Relaxed structures: MgPtGa3

Films of MgPtGa3 with (100) faces were cut to different thicknesses. Each has the bulk's composition, and bare surfaces. Indices refer to the conventional cell of the ordered crystal (I4mm). The in-plane lattice was held at the bulk's, and all atoms relaxed.

MgPtGa3 (I4mm), relaxed in PBEsol:
{"group": "I4mm", "cell": {"a": 3.809, "c": 12.072}, "sites": [["Ga", "2a", 0, 0, 0.3648], ["Ga", "4b", 0, 0.5, 0.2133], ["Mg", "2a", 0, 0, 0.9977], ["Pt", "2a", 0, 0, 0.5682]]}

The (100) surface of MgPtGa3 (I4mm), 3.8 Å film, relaxed in r2SCAN:
10
Lattice="12.0781 0 0 0 3.8227 0 0 0 14.9047" pbc="T T F"
Ga 10.769 1.911 6.236
Ga 9.055 0 6.288
Mg 5.455 1.911 6.631
Ga 2.316 0 6.818
Pt 0.876 1.911 7.318
Pt 6.915 0 7.586
Ga 8.355 1.911 8.087
Mg 11.494 0 8.274
Ga 3.016 1.911 8.617
Ga 4.73 0 8.669

The (100) surface of MgPtGa3 (I4mm), 3.8 Å film, relaxed in PBEsol:
10
Lattice="12.0719 0 0 0 3.8094 0 0 0 14.9047" pbc="T T F"
Ga 9.038 0 6.249
Ga 10.79 1.905 6.218
Mg 5.418 1.905 6.614
Ga 2.329 0 6.803
Pt 0.882 1.905 7.341
Pt 6.918 0 7.564
Ga 8.365 1.905 8.101
Mg 11.454 0 8.291
Ga 4.754 0 8.686
Ga 3.002 1.905 8.655

The (100) surface of MgPtGa3 (I4mm), 5.7 Å film, relaxed in r2SCAN:
15
Lattice="12.0781 0 0 0 3.8227 0 0 0 16.8093" pbc="T T F"
Ga 10.508 1.911 6.208
Ga 8.779 0 6.444
Ga 2.188 0 6.45
Mg 6.131 1.911 6.871
Pt 0.756 1.911 6.965
Ga 4.483 0 8.405
Pt 7.014 0 8.405
Mg 11.462 0 8.405
Ga 2.898 1.911 8.405
Ga 8.872 1.911 8.405
Pt 0.756 1.911 9.845
Mg 6.131 1.911 9.938
Ga 2.188 0 10.359
Ga 8.779 0 10.365
Ga 10.508 1.911 10.601

The (100) surface of MgPtGa3 (I4mm), 5.7 Å film, relaxed in PBEsol:
15
Lattice="12.0719 0 0 0 3.8094 0 0 0 16.8093" pbc="T T F"
Ga 10.51 1.905 6.206
Ga 2.194 0 6.447
Ga 8.719 0 6.368
Mg 6.157 1.905 6.815
Pt 0.755 1.905 6.98
Ga 4.506 0 8.405
Pt 7.031 0 8.405
Mg 11.436 0 8.405
Ga 2.896 1.905 8.405
Ga 8.867 1.905 8.405
Pt 0.755 1.905 9.829
Mg 6.157 1.905 9.995
Ga 2.194 0 10.362
Ga 8.719 0 10.441
Ga 10.51 1.905 10.603

The (100) surface of MgPtGa3 (I4mm), 7.6 Å film, relaxed in r2SCAN:
20
Lattice="12.0781 0 0 0 3.8227 0 0 0 18.714" pbc="T T F"
Ga 1.253 0 5.51
Ga 10.361 1.911 6.673
Pt 0.733 1.911 6.84
Ga 8.725 0 6.902
Mg 6.51 1.911 7.152
Ga 3.029 1.911 7.721
Ga 4.716 0 8.126
Mg 11.692 0 8.457
Ga 8.844 1.911 8.941
Pt 7.121 0 8.951
Ga 2.805 0 9.773
Pt 1.081 1.911 9.763
Mg 5.653 1.911 10.257
Ga 10.755 1.911 10.588
Ga 9.068 0 10.993
Mg 0.471 0 11.562
Ga 2.686 1.911 11.812
Pt 6.772 0 11.874
Ga 4.322 0 12.041
Ga 7.292 1.911 13.204

The (100) surface of MgPtGa3 (I4mm), 7.6 Å film, relaxed in PBEsol:
20
Lattice="12.0719 0 0 0 3.8094 0 0 0 18.714" pbc="T T F"
Ga 1.385 0 5.655
Ga 10.359 1.905 6.67
Ga 8.69 0 6.863
Pt 0.712 1.905 6.925
Mg 6.501 1.905 7.102
Ga 3.031 1.905 7.756
Ga 4.712 0 8.09
Mg 11.621 0 8.514
Pt 7.11 0 8.93
Ga 8.828 1.905 8.935
Ga 2.792 0 9.779
Pt 1.074 1.905 9.784
Mg 5.586 1.905 10.2
Ga 10.748 1.905 10.624
Ga 9.067 0 10.958
Mg 0.465 0 11.612
Pt 6.748 0 11.789
Ga 2.654 1.905 11.851
Ga 4.323 0 12.044
Ga 7.421 1.905 13.059
